Relaxed structures: F-43m BeSe(110) on I-42d CuAlS2(110)

2 cells of BeSe(110) on 1 of CuAlS2(110), with [1-12] along [1-11]; the film is strained by +2.4% and +1.3% in the plane and −0.5% along its normal. The learned potential PET-MAD placed the film on the substrate, for up to three pairs of terminations. DFT then relaxed up to 6 Å on each side of the interface, with the rest of the substrate held and the rest of the film rigid, and the same atoms of each slab alone.

The interface (10 Al, 20 Be, 10 Cu, 20 S and 20 Se atoms), relaxed in r2SCAN+rVV10:
80
Lattice="6.4192 0 0 -2.0808 6.0726 0 0 0 50.4" pbc="T T F"
S -0.998 5.329 7.557
S 3.221 2.352 7.93
Cu 2.865 0.174 8.468
Al 5.089 3.421 8.478
Cu -1.885 5.835 9.578
S 0.036 2.184 9.738
Al 2.129 3.019 9.759
S 2.254 5.283 9.83
Al 3.233 0.011 11.625
S 3.211 2.269 11.625
Cu 5.379 3.022 11.584
S -0.983 5.323 11.654
Al 0 0 13.497
S 0.008 2.257 13.522
Cu 2.169 3.036 13.497
S 2.205 5.333 13.473
S -1.033 5.293 15.338
Cu 3.21 0 15.363
S 3.246 2.297 15.388
Al -1.04 3.036 15.363
Cu 0 0 17.229
S 0.036 2.297 17.204
Al 2.169 3.036 17.229
S 2.177 5.293 17.253
Al 3.21 0 19.095
S 3.217 2.257 19.07
Cu -1.04 3.036 19.095
S -1.004 5.333 19.119
S 2.199 5.331 20.937
S 0.003 2.256 21.001
Cu 2.163 3.039 20.95
Al 4.33 6.067 20.953
S 3.23 2.277 22.835
Al 5.352 3.043 22.827
S -1.024 5.292 22.777
Cu 1.142 6.045 22.849
Cu 4.322 6.036 24.649
S 0.035 2.276 24.7
Al 2.197 3.089 24.667
S 2.168 5.309 24.738
Se 3.387 2.139 26.541
Be -0.894 2.993 26.5
Se -0.876 5.199 26.539
Be 1.229 5.89 26.488
Se 0.168 2.147 28.291
Be 2.288 2.938 28.342
Se 2.343 5.191 28.312
Be -1.934 5.942 28.314
Se 3.38 2.149 30.12
Be -0.903 2.924 30.11
Se -0.871 5.188 30.13
Be 1.261 5.95 30.116
Se 0.167 2.152 31.924
Be 2.304 2.918 31.925
Se 2.337 5.189 31.924
Be -1.946 5.954 31.925
Se 3.377 2.152 33.737
Be -0.906 2.918 33.738
Se -0.873 5.189 33.737
Be 1.263 5.954 33.738
Se 0.167 2.152 35.55
Be 2.304 2.918 35.551
Se 2.337 5.189 35.55
Be -1.946 5.954 35.551
Se 3.377 2.152 37.363
Be -0.906 2.918 37.364
Se -0.873 5.189 37.363
Be 1.263 5.954 37.364
Se 0.161 2.156 39.169
Be 2.3 2.922 39.154
Se 2.33 5.193 39.169
Be -1.95 5.959 39.154
Se 3.383 2.149 40.977
Be -0.897 2.915 41.026
Se -0.867 5.185 40.977
Be 1.272 5.951 41.026
Be 6.25 0.102 42.34
Be 2 3.138 42.34
Se 0.114 2.193 42.871
Se 2.283 5.229 42.871

The strained slab of F-43m BeSe(110) alone (20 Be and 20 Se atoms), relaxed in r2SCAN+rVV10:
40
Lattice="6.4192 0 0 -2.0808 6.0726 0 0 0 30.24" pbc="T T F"
Se 3.329 2.185 6.888
Se -0.921 5.221 6.888
Be 3.053 0.089 7.412
Be 5.222 3.125 7.412
Be 2.306 2.915 8.728
Be -1.944 5.951 8.728
Se 0.172 2.147 8.784
Se 2.341 5.183 8.784
Se 3.366 2.157 10.588
Be -0.912 2.92 10.609
Se -0.884 5.193 10.588
Be 1.258 5.957 10.609
Se 0.166 2.15 12.4
Be 2.302 2.916 12.401
Se 2.335 5.187 12.4
Be -1.948 5.952 12.401
Se 3.375 2.15 14.213
Be -0.907 2.916 14.214
Se -0.875 5.187 14.213
Be 1.262 5.952 14.214
Se 0.166 2.15 16.026
Be 2.302 2.916 16.027
Se 2.335 5.187 16.026
Be -1.948 5.952 16.027
Se 3.375 2.15 17.84
Be -0.907 2.916 17.84
Se -0.875 5.187 17.84
Be 1.262 5.952 17.84
Se 0.159 2.155 19.645
Be 2.298 2.92 19.63
Se 2.328 5.191 19.645
Be -1.952 5.957 19.63
Se 3.381 2.147 21.453
Be -0.899 2.913 21.502
Se -0.869 5.184 21.453
Be 1.27 5.949 21.502
Be 6.248 0.1 22.816
Be 1.998 3.136 22.816
Se 0.112 2.191 23.347
Se 2.281 5.227 23.347
